Relaxed surfaces of Ca2SnS4 (Pnma)

Miller indices refer to the conventional cell with roughly a = 14.0 Å, b = 8.2 Å, c = 6.6 Å. A slab's termination, or an adsorbate's site, needn't be the most stable one. Unless it was free, the lattice is the bulk crystal's, which may come from another functional.

A (100) slab (8 Ca, 16 S and 4 Sn atoms), relaxed in r2SCAN+rVV10:
28
Lattice="6.5417 0 0 0 8.1547 0 0 0 28.2825" pbc="T T F"
S 5.064 0.241 8.329
S 5.064 3.836 8.329
Ca 3.896 6.116 8.807
S 1.551 2.039 9.359
Sn 3.891 2.039 9.379
S 1.489 6.116 9.9
Ca 0.017 0.155 10.685
Ca 0.017 3.922 10.685
S 4.797 2.039 11.668
S 4.899 6.116 11.72
Sn 2.55 6.116 12.094
S 1.481 4.242 13.131
S 1.481 7.99 13.131
Ca 3.07 2.039 13.835
Ca 6.341 6.116 14.448
S 4.752 0.165 15.151
S 4.752 3.913 15.151
Sn 5.82 2.039 16.189
S 1.628 2.039 16.563
S 1.526 6.116 16.614
Ca 3.288 4.232 17.597
Ca 3.288 8 17.597
S 4.76 2.039 18.382
Sn 0.62 6.116 18.904
S 4.822 6.116 18.923
Ca 0.625 2.039 19.475
S 1.793 4.319 19.953
S 1.793 7.913 19.953

A (121) slab (32 Ca, 64 S and 16 Sn atoms), relaxed in r2SCAN+rVV10:
112
Lattice="15.3284 0 0 -5.5836 14.37 0 0 0 28.7151" pbc="T T F"
S 1.802 8.866 7.831
S 14.059 2.511 7.941
S -1.667 6.958 8.089
S 2.223 0.268 8.293
S 10.506 0.189 8.522
S 8.345 7.374 8.605
S 10.327 4.112 8.942
Ca 11.037 6.607 8.865
Sn -0.031 8.331 9.174
S 7.855 11.346 9.172
Sn 0.308 1.329 9.253
Ca -0.441 4.787 9.285
Ca 3.277 7.166 9.346
Ca 5.084 11.869 9.305
Ca 7.818 4.723 9.378
Sn 8.384 0.143 9.46
Ca -2.672 12.308 9.484
S 2.201 12.27 9.559
S 4.87 4.845 9.683
S 6.96 1.962 9.828
Ca 11.949 2.199 9.895
Sn 7.434 9.119 9.911
S 4.989 9.161 9.89
Ca 3.977 1.997 10.116
S 1.506 3.113 10.44
S -1.095 10.166 10.353
S 0.984 6.723 10.741
S 14.173 0.423 10.974
S -1.163 13.831 11.2
S 13.42 4.058 11.496
S 11.102 7.395 11.472
S -4.244 11.693 11.626
Ca 8.326 12.117 11.838
Ca 0.662 11.809 11.921
Sn 5.309 4.982 12.065
S 7.713 5.059 12.142
S 5.474 12.245 12.052
S 7.799 9.271 12.307
S 10.429 1.787 12.432
Ca 0.026 2.352 12.644
Ca -2.739 9.498 12.584
Ca 7.638 2.332 12.705
Sn 12.498 5.861 12.695
Ca 5 9.538 12.676
S 4.822 2.753 12.793
Sn -2.724 13.099 12.891
S 2.126 9.733 13.073
S 4.295 6.82 13.185
S 1.981 13.928 13.228
Sn 4.399 13.962 13.283
Ca 1.446 6.962 13.511
Ca 9.104 7.087 13.481
S -1.284 7.395 13.746
S 1.757 0.501 13.976
S -1.347 11.508 14.033
S 1.483 4.248 14.206
S 11.053 5.251 14.509
S 10.78 8.998 14.739
S 8.3 12.361 14.682
S 13.821 2.104 14.969
Ca 3.433 2.412 15.234
Ca 11.091 2.537 15.204
Sn 2.555 9.907 15.432
S 8.242 2.679 15.53
S 4.972 9.941 15.487
S 4.827 14.136 15.642
Sn 9.677 10.77 15.824
S 7.715 6.746 15.922
Sn 0.038 3.638 16.02
Ca 4.898 7.167 16.01
Ca 1.953 14.331 16.04
Ca 15.276 0.001 16.131
Ca 12.511 7.147 16.071
S 2.108 7.712 16.284
S 4.738 0.228 16.408
S 4.823 4.44 16.573
Sn 7.228 4.516 16.65
S 1.479 11.623 16.663
Ca 6.291 12.06 16.794
Ca -1.373 11.752 16.877
S -4.132 12.176 17.089
S 1.434 2.104 17.243
S -0.883 5.441 17.219
S 8.116 10.038 17.515
S -1.636 9.076 17.741
S 11.553 2.776 17.974
S 11.03 6.386 18.275
S 8.048 13.703 18.362
Ca 8.56 7.501 18.6
S 7.548 0.338 18.826
Sn 5.102 0.38 18.804
Ca 0.587 7.3 18.82
S 5.577 7.537 18.887
S 7.667 4.654 19.033
S 4.752 11.599 19.156
Ca 9.625 11.561 19.231
Ca 4.719 4.776 19.337
Sn 4.152 9.356 19.255
Ca 9.26 2.333 19.369
Ca 12.977 4.712 19.431
Ca 1.869 11.999 19.41
Sn 12.568 1.168 19.541
Sn -3.1 8.169 19.462
S -0.902 12.523 19.543
Ca 1.499 2.892 19.85
S 2.21 5.387 19.773
S 4.191 2.124 20.11
S 2.031 9.309 20.193
S 10.313 9.23 20.422
S 14.204 2.541 20.627
S -1.523 6.988 20.775
S 10.735 0.632 20.884

A (010) slab (32 Ca, 64 S and 16 Sn atoms), relaxed in r2SCAN+rVV10 with the first 52 atoms held:
112
Lattice="13.0834 0 0 0 13.8624 0 0 0 31.3293" pbc="T T F"
S 1.645 4.582 11.76
S 8.187 4.582 11.76
S 1.626 11.513 11.76
S 8.167 11.513 11.76
S 1.706 0.905 13.626
S 8.247 0.905 13.626
Ca 3.331 3.166 13.626
Ca 9.873 3.166 13.626
Sn 0.556 5.643 13.626
S 4.732 5.642 13.626
Sn 7.098 5.643 13.626
S 11.274 5.642 13.626
S 1.565 7.836 13.626
S 8.107 7.836 13.626
Ca 6.482 10.097 13.626
Ca 13.023 10.097 13.626
Sn 2.715 12.574 13.626
S 5.08 12.574 13.626
Sn 9.257 12.574 13.626
S 11.622 12.574 13.626
S 1.645 4.582 15.492
S 8.187 4.582 15.492
S 1.626 11.513 15.492
S 8.167 11.513 15.492
Ca 0 0 15.665
Ca 6.542 0 15.665
Ca 3.271 6.931 15.665
Ca 9.813 6.931 15.665
S 4.916 2.349 15.837
S 11.458 2.349 15.837
S 4.897 9.28 15.837
S 11.438 9.28 15.837
S 1.461 1.289 17.703
Sn 3.827 1.288 17.703
S 8.003 1.289 17.703
Sn 10.368 1.288 17.703
Ca 0.06 3.766 17.703
Ca 6.602 3.766 17.703
S 4.976 6.026 17.703
S 11.518 6.026 17.703
S 1.81 8.22 17.703
Sn 5.986 8.219 17.703
S 8.351 8.22 17.703
Sn 12.528 8.219 17.703
Ca 3.211 10.697 17.703
Ca 9.752 10.697 17.703
S 4.836 12.958 17.703
S 11.378 12.958 17.703
S 4.916 2.349 19.569
S 11.458 2.349 19.569
S 4.897 9.28 19.569
S 11.438 9.28 19.569
Ca 12.733 0.07 7.758
S 11.373 2.379 7.756
Ca 3.621 7.001 7.758
S 4.981 9.31 7.756
S 4.339 3.109 7.947
S 12.016 10.04 7.947
S 11.649 6.132 9.264
S 4.705 13.063 9.264
S 7.868 1.335 9.363
Sn 3.765 1.386 9.45
S 8.486 8.267 9.363
Sn 12.59 8.317 9.45
S 1.337 1.248 9.476
S 1.934 8.179 9.476
Sn 10.184 1.444 9.637
Sn 6.17 8.375 9.637
Ca 12.978 3.751 9.722
S 5.199 6.138 9.677
Ca 3.376 10.683 9.722
S 11.155 13.069 9.677
Ca 6.382 3.646 9.804
Ca 9.972 10.577 9.804
Ca 9.864 6.85 11.418
Ca 6.49 13.781 11.418
S 4.814 2.157 11.523
S 11.416 2.37 11.506
S 11.54 9.088 11.523
S 4.938 9.302 11.506
Ca 13.059 0.016 11.62
Ca 3.295 6.947 11.62
Ca 6.545 0.033 19.748
Ca 9.809 6.964 19.748
S 8.155 4.641 19.832
S 1.578 4.732 19.771
S 8.2 11.572 19.832
S 1.692 11.664 19.771
Ca 0.033 0.04 19.887
Ca 3.238 6.971 19.887
Ca 3.042 3.205 21.534
Ca 0.228 10.136 21.534
Ca 9.776 3.213 21.558
Ca 6.578 10.144 21.558
Sn 6.942 5.502 21.739
Sn 9.412 12.433 21.739
S 11.213 5.643 21.8
S 5.142 12.574 21.8
S 8.355 0.804 21.917
Sn 0.591 5.583 21.854
S 8 7.735 21.917
Sn 2.68 12.514 21.854
S 1.777 0.833 21.953
S 4.632 5.561 21.975
S 1.494 7.764 21.953
S 11.722 12.493 21.975
S 1.235 4.047 23.462
S 2.036 10.978 23.462
S 8.088 4.358 23.562
S 8.266 11.289 23.562
Ca 9.598 6.53 23.674
Ca 6.756 13.461 23.674

A (210) slab (32 Ca, 64 S and 16 Sn atoms), relaxed in r2SCAN+rVV10 with the first 36 atoms held:
112
Lattice="13.0834 0 0 0 21.4047 0 0 0 25.5825" pbc="T T F"
S 4.916 4.496 10.889
S 11.458 4.496 10.889
S 4.897 15.199 10.889
S 11.438 15.199 10.889
Ca 3.331 6.71 11.7
Ca 9.873 6.71 11.7
Ca 6.482 17.413 11.7
Ca 13.023 17.413 11.7
S 1.645 9.049 11.829
S 8.187 9.049 11.829
S 1.626 19.752 11.829
S 8.167 19.752 11.829
S 4.836 0.967 12.16
S 11.378 0.967 12.16
S 4.976 11.67 12.16
S 11.518 11.67 12.16
Ca 0 3.107 12.791
Ca 6.542 3.107 12.791
Ca 3.271 13.809 12.791
Ca 9.813 13.809 12.791
S 1.706 5.246 13.422
S 8.247 5.246 13.422
S 1.565 15.948 13.422
S 8.107 15.948 13.422
S 4.916 7.867 13.754
S 11.458 7.867 13.754
S 4.897 18.569 13.754
S 11.438 18.569 13.754
Ca 0.06 10.206 13.883
Ca 6.602 10.206 13.883
Ca 3.211 20.908 13.883
Ca 9.752 20.908 13.883
S 1.626 1.717 14.693
S 8.167 1.717 14.693
S 1.645 12.419 14.693
S 8.187 12.419 14.693
Ca 3.24 7.758 7.788
Ca 0.03 18.46 7.788
S 1.57 9.752 8.1
S 7.928 9.872 8.088
S 1.7 20.454 8.1
S 8.426 20.574 8.088
S 4.963 1.8 8.398
S 11.549 1.767 8.421
S 4.805 12.469 8.421
S 11.392 12.502 8.398
Ca 0.06 3.978 8.909
Ca 3.211 14.68 8.909
Ca 6.712 3.929 8.96
Ca 9.643 14.632 8.96
S 1.658 6.219 9.288
S 1.613 16.921 9.288
S 8.138 6.142 9.454
S 8.216 16.844 9.454
S 11.281 8.139 9.616
S 5.073 18.842 9.616
Sn 7.237 8.354 9.702
Sn 9.118 19.056 9.702
S 4.787 8.27 9.833
Sn 0.501 8.393 9.801
S 11.567 18.973 9.833
Sn 2.77 19.096 9.801
Ca 9.84 10.57 9.954
Ca 6.515 21.272 9.954
Ca 3.295 10.688 10.134
Ca 13.059 21.39 10.134
Sn 10.417 2.348 10.435
Sn 3.895 2.352 10.448
Sn 5.937 13.051 10.435
Sn 12.459 13.054 10.448
S 1.51 2.342 10.507
S 1.761 13.044 10.507
S 8.054 2.255 10.57
S 8.3 12.957 10.57
S 5.016 3.948 15.014
S 11.339 14.65 15.014
Sn 2.647 3.863 15.13
S 11.586 3.877 15.075
Sn 0.624 14.565 15.13
S 4.768 14.579 15.075
Sn 9.207 3.864 15.153
Sn 7.147 14.566 15.153
Ca 6.595 6.25 15.456
Ca 9.759 16.953 15.456
Ca 0.002 6.325 15.619
Ca 3.269 17.028 15.619
Sn 3.769 8.515 15.783
S 8.059 8.674 15.777
Sn 12.586 19.218 15.783
S 8.295 19.377 15.777
Sn 10.508 8.561 15.881
S 1.462 8.752 15.942
Sn 5.846 19.263 15.881
S 1.809 19.455 15.942
S 4.92 0.058 16.141
S 11.434 10.761 16.141
S 11.45 -0.001 16.294
S 4.904 10.701 16.294
Ca 6.363 2.259 16.611
Ca 9.992 12.961 16.611
Ca 13.032 2.259 16.684
Ca 3.323 12.962 16.684
S 1.597 4.44 17.18
S 8.057 4.42 17.166
S 1.674 15.142 17.18
S 8.297 15.122 17.166
S 11.178 7.021 17.483
S 4.843 7.166 17.485
S 5.176 17.724 17.483
S 11.511 17.868 17.485
Ca 6.488 9.177 17.805
Ca 9.866 19.88 17.805

A (010) slab (16 Ca, 32 S and 8 Sn atoms), relaxed in r2SCAN+rVV10 with the first 26 atoms held:
56
Lattice="6.5417 0 0 0 13.8624 0 0 0 31.3293" pbc="T T F"
S 1.645 4.582 11.76
S 1.626 11.513 11.76
S 1.706 0.905 13.626
Ca 3.331 3.166 13.626
Sn 0.556 5.643 13.626
S 4.732 5.642 13.626
S 1.565 7.836 13.626
Ca 6.482 10.097 13.626
Sn 2.715 12.574 13.626
S 5.08 12.574 13.626
S 1.645 4.582 15.492
S 1.626 11.513 15.492
Ca 0 0 15.665
Ca 3.271 6.931 15.665
S 4.916 2.349 15.837
S 4.897 9.28 15.837
S 1.461 1.289 17.703
Sn 3.827 1.288 17.703
Ca 0.06 3.766 17.703
S 4.976 6.026 17.703
S 1.81 8.22 17.703
Sn 5.986 8.219 17.703
Ca 3.211 10.697 17.703
S 4.836 12.958 17.703
S 4.916 2.349 19.569
S 4.897 9.28 19.569
S 4.877 8.798 7.692
S 4.199 3.358 8.042
Ca 3.67 6.22 8.005
S 4.633 13.175 9.23
S 1.243 1.204 9.332
S 1.963 8.158 9.351
Sn 3.578 1.472 9.477
Sn 6.125 8.208 9.622
Ca 3.392 10.728 9.594
Ca 6.411 3.507 9.841
S 5.301 5.999 10.055
S 4.988 9.385 11.402
Ca 6.442 13.76 11.397
S 4.769 2.145 11.52
Ca 3.289 7.025 11.669
Ca 0.018 13.769 19.66
S 1.498 4.786 19.809
Ca 3.171 7.033 19.933
S 1.717 11.409 19.927
S 2.03 0.933 21.275
Ca 3.14 3.424 21.488
Ca 0.121 10.066 21.735
Sn 2.854 12.585 21.708
Sn 0.308 5.46 21.852
S 4.514 5.727 21.997
S 5.234 12.636 21.979
S 1.362 7.618 22.099
Ca 0.399 0.712 23.324
S 0.928 3.574 23.287
S 1.606 11.996 23.637

A (100) slab (16 Ca, 32 S and 8 Sn atoms), relaxed in r2SCAN+rVV10 with the first 30 atoms held:
56
Lattice="6.5417 0 0 0 8.1547 0 0 0 42.1449" pbc="T T F"
Ca 3.211 2.039 13.841
Ca 6.482 6.116 14.441
S 4.897 0.173 15.258
S 4.897 3.905 15.258
S 1.81 2.039 16.318
Sn 5.986 2.039 16.319
S 1.565 6.116 16.702
Ca 3.271 0 17.607
Ca 3.271 4.077 17.607
S 4.976 2.039 18.512
Sn 0.556 6.116 18.895
S 4.732 6.116 18.896
S 1.645 4.25 19.956
S 1.645 7.982 19.956
Ca 0.06 2.039 20.772
Ca 3.331 6.116 21.372
S 4.916 0.173 22.189
S 4.916 3.905 22.189
S 1.461 2.039 23.249
Sn 3.827 2.039 23.25
S 1.706 6.116 23.633
Ca 0 0 24.538
Ca 0 4.077 24.538
S 4.836 2.039 25.443
Sn 2.715 6.116 25.826
S 5.08 6.116 25.827
S 1.626 4.25 26.887
S 1.626 7.982 26.887
Ca 3.211 2.039 27.704
Ca 6.482 6.116 28.304
S 5.23 0.241 8.343
S 5.23 3.836 8.343
Ca 4.06 6.116 8.815
S 1.72 2.039 9.378
Sn 4.061 2.039 9.397
S 1.65 6.116 9.897
Ca 0.182 0.154 10.699
Ca 0.182 3.924 10.699
S 4.968 2.039 11.685
S 5.057 6.116 11.733
Sn 2.705 6.116 12.094
S 1.64 4.254 13.147
S 1.64 7.978 13.147
S 4.911 0.177 28.998
S 4.911 3.9 28.998
Sn 5.975 2.039 30.051
S 1.786 2.039 30.412
S 1.697 6.116 30.46
Ca 3.453 4.231 31.446
Ca 3.453 8.001 31.446
S 4.92 2.039 32.247
Sn 0.79 6.116 32.747
S 4.991 6.116 32.766
Ca 0.789 2.039 33.329
S 1.96 4.319 33.802
S 1.96 7.913 33.802

A (121) slab (48 Ca, 96 S and 24 Sn atoms), relaxed in r2SCAN+rVV10 with the first 56 atoms held:
168
Lattice="15.3284 0 0 -5.5836 14.37 0 0 0 35.4296" pbc="T T F"
S 11.106 5.247 14.491
S 10.748 8.977 14.795
S 8.314 12.236 14.775
S 13.782 2.109 15.014
Ca 3.431 2.435 15.239
Ca 11.044 2.525 15.3
S 8.206 2.698 15.42
Sn 2.549 9.911 15.439
S 4.963 9.93 15.452
S 4.899 14.083 15.629
S 7.691 6.702 15.913
Ca 0 0 16.036
Ca 7.664 0 16.036
Ca -2.792 7.185 16.036
Ca 4.872 7.185 16.036
Sn 9.739 10.739 16.009
Sn 0.006 3.631 16.063
S 2.054 7.668 16.159
S 4.846 0.287 16.444
S 4.782 4.44 16.62
Sn 7.196 4.459 16.633
S 1.539 11.672 16.653
Ca -1.299 11.845 16.772
Ca 6.314 11.935 16.834
S -4.037 12.261 17.059
S 1.431 2.134 17.297
S -1.003 5.393 17.277
S -1.361 9.123 17.582
S 8.314 10.118 17.848
S 11.106 2.737 18.132
S 7.956 13.848 18.153
S 10.991 6.98 18.371
Ca 0.639 7.307 18.596
Ca 8.252 7.396 18.658
Sn 5.341 0.412 18.796
S 7.755 0.431 18.809
S 5.414 7.569 18.777
S 7.691 4.584 18.986
S 4.899 11.573 19.27
Sn 12.53 1.24 19.367
Ca 4.872 4.871 19.393
Ca 12.537 4.871 19.393
Sn -2.786 8.502 19.42
Ca 2.081 12.056 19.393
Ca 9.745 12.056 19.393
S -0.738 12.539 19.516
S 2.054 5.158 19.801
S 4.331 2.173 20.01
S 1.99 9.311 19.978
Sn 4.404 9.33 19.991
Ca 1.493 2.346 20.129
Ca 9.105 2.436 20.191
S 14.083 2.762 20.416
S -3.794 10.264 20.634
S -1.361 7.005 20.654
S -4.153 13.994 20.939
S 1.783 8.884 7.8
S 14.039 2.47 7.967
S -1.676 6.951 8.078
S 2.199 0.257 8.313
S 10.517 0.197 8.521
S 8.348 7.376 8.585
S 10.324 4.108 8.948
Ca 11.034 6.602 8.874
Ca -0.436 4.77 9.248
Sn -0.038 8.331 9.153
S 7.891 11.346 9.209
Sn 0.287 1.303 9.294
Ca 7.81 4.721 9.343
Ca 3.287 7.181 9.282
Ca 5.122 11.88 9.302
Sn 8.385 0.131 9.433
Ca -2.657 12.294 9.464
S 2.22 12.254 9.527
S 4.861 4.843 9.661
S 6.955 1.951 9.788
Ca 11.937 2.198 9.928
Sn 7.446 9.112 9.912
S 4.997 9.166 9.865
Ca 3.965 2.004 10.113
S -1.101 10.147 10.362
S 1.489 3.1 10.459
S 1.006 6.707 10.685
S 14.159 0.411 11.03
S -1.135 13.831 11.165
S 13.43 4.084 11.472
S 11.09 7.411 11.479
S -4.237 11.718 11.613
Ca 0.69 11.809 11.891
Ca 8.331 12.087 11.904
Sn 5.317 4.989 12.043
S 5.491 12.237 12.044
S 7.721 5.061 12.1
S 7.794 9.24 12.309
S 10.453 1.798 12.467
Ca 7.643 2.323 12.649
Ca -2.775 9.516 12.607
Ca -0.01 2.381 12.665
Sn 12.521 5.887 12.672
Ca 4.991 9.528 12.658
S 4.82 2.764 12.786
Sn -2.702 13.12 12.852
S 2.124 9.743 13.074
S 4.3 6.81 13.179
S 2.01 13.923 13.22
Sn 4.429 13.959 13.278
Ca 1.454 6.96 13.434
Ca 9.102 7.063 13.499
S -1.265 7.426 13.718
S 1.799 0.543 13.932
S -1.326 11.527 13.995
S 1.446 4.261 14.252
S 11.09 0.61 21.178
S 8.279 7.714 21.434
S 10.738 4.328 21.498
S 8.218 11.816 21.712
Ca -2.149 12.178 21.93
Ca 5.499 12.281 21.996
Sn 2.524 5.282 22.152
S 4.943 5.318 22.209
S 2.653 12.431 22.251
S 4.829 9.498 22.356
S 7.717 2.107 22.644
Sn 9.655 6.121 22.577
Ca 4.894 2.548 22.781
Ca 12.547 2.49 22.765
Ca 1.962 9.713 22.772
Ca 9.728 9.726 22.822
Sn 9.76 13.354 22.758
S 2.084 3.073 22.962
S -0.841 10.002 23.121
S -0.768 14.18 23.329
S 1.462 7.005 23.385
Sn 1.636 14.252 23.387
Ca -1.378 7.155 23.525
Ca 6.263 7.432 23.539
S 11.19 7.523 23.816
S 14.435 0.788 23.958
S -4.137 11.83 23.951
S 8.088 5.41 24.265
S -1.622 4.46 24.399
S 5.947 12.534 24.745
S 11.048 1.771 24.97
S 8.054 9.094 25.067
Ca 8.572 2.867 25.317
Ca 0.599 2.673 25.502
Sn -0.493 10.13 25.518
S 5.582 2.92 25.642
S 1.956 10.075 25.565
S 7.676 0.028 25.768
S 4.733 6.987 25.903
Sn 4.152 4.74 25.996
Ca 9.61 6.948 25.965
Ca 4.726 0.15 26.087
Sn 12.25 3.568 26.136
Ca 1.831 7.361 26.127
Ca 3.666 12.06 26.148
Ca 12.973 0.101 26.182
S -0.938 7.896 26.221
Sn 6.991 10.91 26.276
S 2.213 0.763 26.481
Ca -4.08 12.639 26.556
S -1.395 11.865 26.845
S 2.02 4.674 26.908
S 10.338 4.614 27.116
S 8.629 12.29 27.352
S 13.826 2.401 27.463
S 5.17 10.357 27.63

A (301) slab (24 Ca, 48 S and 12 Sn atoms), relaxed in r2SCAN+rVV10:
84
Lattice="8.1547 0 0 0 24.0273 0 0 0 26.3254" pbc="T T F"
S 6.116 22.397 7.529
S 6.116 18.288 7.614
S 0.097 14.711 8.402
S 3.981 14.711 8.402
S 4.259 10.76 8.481
S 7.973 10.76 8.481
Ca 6.116 12.989 8.744
Sn 6.116 20.402 8.735
Sn 6.116 9.447 8.854
Ca 6.116 0.626 9.024
S 2.039 7.182 8.994
S 2.039 3.387 9.065
Ca 4.22 17.293 9.39
Ca 8.012 17.293 9.39
S 6.116 3.468 9.544
Ca 0.168 5.451 9.544
Ca 3.91 5.451 9.544
S 6.116 7.243 9.636
Sn 2.039 14.369 9.758
Ca 2.039 9.68 9.974
S 4.224 20.036 10.276
S 8.008 20.036 10.276
Ca 2.039 21.761 10.307
S 0.245 23.991 10.333
S 3.832 23.991 10.333
Sn 2.039 1.583 10.555
S 2.039 16.535 10.943
S 2.039 12.457 11.2
S 6.116 16.925 11.36
S 6.116 12.887 11.482
Sn 6.116 3.869 11.934
S 0.137 9.309 12.183
S 3.94 9.309 12.183
S 4.249 5.324 12.318
S 7.983 5.324 12.318
Ca 6.116 19.538 12.378
Ca 6.116 7.516 12.604
Sn 6.116 14.969 12.697
S 2.039 1.913 12.949
S 2.039 22.128 13.07
Ca 0 0 13.163
Ca 4.077 0 13.163
Ca 0 12.014 13.163
Ca 4.077 12.014 13.163
S 6.116 1.899 13.255
S 6.116 22.114 13.376
Sn 2.039 9.058 13.628
Ca 2.039 16.511 13.722
Ca 2.039 4.49 13.947
S 0.171 18.704 14.008
S 3.906 18.704 14.008
S 4.214 14.718 14.143
S 8.018 14.718 14.143
Sn 2.039 20.158 14.391
S 2.039 11.14 14.843
S 2.039 7.102 14.966
S 6.116 11.57 15.125
S 6.116 7.492 15.382
Sn 6.116 22.445 15.771
S 4.322 0.036 15.993
S 7.91 0.036 15.993
Ca 6.116 2.267 16.018
S 0.147 3.991 16.05
S 3.931 3.991 16.05
Ca 6.116 14.347 16.352
Sn 6.116 9.658 16.567
S 2.039 16.784 16.69
Ca 4.245 18.576 16.781
Ca 7.987 18.576 16.781
S 2.039 20.56 16.782
Ca 0.143 6.735 16.936
Ca 3.934 6.735 16.936
S 6.116 16.845 17.332
S 6.116 20.641 17.26
Ca 2.039 23.402 17.301
Sn 2.039 14.58 17.471
Sn 2.039 3.626 17.59
Ca 2.039 11.039 17.581
S 0.182 13.267 17.844
S 3.896 13.267 17.844
S 4.174 9.317 17.923
S 8.058 9.317 17.923
S 2.039 5.74 18.712
S 2.039 1.63 18.796

A (321) slab (32 Ca, 64 S and 16 Sn atoms), relaxed in r2SCAN+rVV10 with the first 50 atoms held:
112
Lattice="15.4167 0 0 1.2382 17.3184 0 0 0 27.2872" pbc="T T F"
Ca 15.009 6.701 11.361
S 4.7 8.425 11.422
Ca 7.817 15.322 11.412
S 9.632 5.601 11.468
Sn 8.934 0.867 11.722
S 2.107 5.425 11.703
S 12.591 8.25 11.656
S 3.645 11.954 12.138
Ca 5.552 2.074 12.259
Ca 13.26 2.074 12.259
S 0.781 9.128 12.252
Ca 6.171 10.733 12.259
Ca 13.879 10.733 12.259
S 11.561 12.339 12.265
S 8.697 9.513 12.379
Sn 2.169 3.281 12.795
S 10.235 16.041 12.815
S 15.167 13.217 12.861
S 2.709 15.866 13.049
Ca 4.524 6.144 13.105
S 7.642 13.041 13.096
Ca 12.75 14.765 13.156
Sn 9.553 11.588 13.266
S 8.077 2.302 13.464
S 6.628 16.861 13.49
S 15.578 2.532 13.797
S 14.129 17.09 13.823
Sn 12.653 7.804 14.021
Ca 9.457 4.627 14.131
S 4.081 3.527 14.238
S 14.565 6.351 14.191
Ca 2.265 13.248 14.182
S 7.039 6.175 14.426
S 11.972 3.351 14.472
Sn 4.621 16.111 14.492
S 13.51 9.88 14.908
Ca 0 0 15.028
Ca 7.708 0 15.028
S 10.646 7.054 15.022
Ca 0.619 8.659 15.028
Ca 8.327 8.659 15.028
S 6.009 10.264 15.035
S 3.145 7.439 15.149
Sn 12.034 1.207 15.565
S 9.616 11.143 15.631
S 4.683 13.967 15.584
S 12.574 13.791 15.819
Ca 14.389 4.07 15.875
S 2.09 10.967 15.866
Ca 7.198 12.691 15.926
S 12.744 2.511 7.6
S 1.042 4.152 7.982
S 8.573 3.847 8.241
S 2.926 10.287 8.834
S 10.366 10.444 8.764
Ca 5.32 8.794 8.858
Ca 12.662 0.132 8.99
Sn 14.622 3.09 8.979
S 7.694 7.557 8.988
Sn 8.574 11.857 9.203
S 9.323 14.031 9.269
S 1.615 14.527 9.322
Ca 10.998 3.88 9.412
S 6.319 11.287 9.375
Ca 11.851 12.779 9.543
Ca 3.209 4.073 9.567
S 14.302 11.541 9.603
Ca 3.944 13.007 9.578
Sn 7.773 5.293 9.872
S 5.371 15.128 10.124
S 14.923 0.979 10.201
S 7.055 0.612 10.32
S 13.246 15.077 10.252
Ca 9.984 8.145 10.437
Sn 15.188 13.594 10.462
Ca 3.189 16.613 10.469
S 11.017 1.49 10.731
S 13.507 4.49 10.656
S 5.631 4.698 10.853
S 3.042 1.834 11.052
Sn 2.789 9.912 11.185
Sn 4.001 9.481 16.102
S 2.51 0.24 16.236
S 1.159 14.695 16.434
S 9.951 0.584 16.556
S 8.699 14.902 16.632
Ca 3.601 2.78 16.818
Sn 7.019 5.798 16.825
Ca 12.222 11.247 16.85
S 13.913 1.462 16.967
S 8.961 4.315 17.035
S 6.045 1.095 17.087
S 1.419 4.265 17.163
Sn 14.434 14.099 17.415
Ca 2.846 6.386 17.709
Ca 10.355 6.614 17.744
S 7.905 7.851 17.684
Ca 3.581 15.32 17.72
S 15.888 8.106 17.912
Ca 11.209 15.512 17.875
S 5.174 4.865 17.965
S 12.883 5.361 18.018
Sn 13.632 7.536 18.084
Ca 8.307 1.943 18.297
S 14.512 11.836 18.299
Sn 7.585 16.302 18.308
Ca 1.47 10.598 18.429
S 11.84 8.948 18.523
S 3.864 9.105 18.453
S 13.634 15.546 19.046
S 5.748 15.241 19.305
S 9.462 16.881 19.687
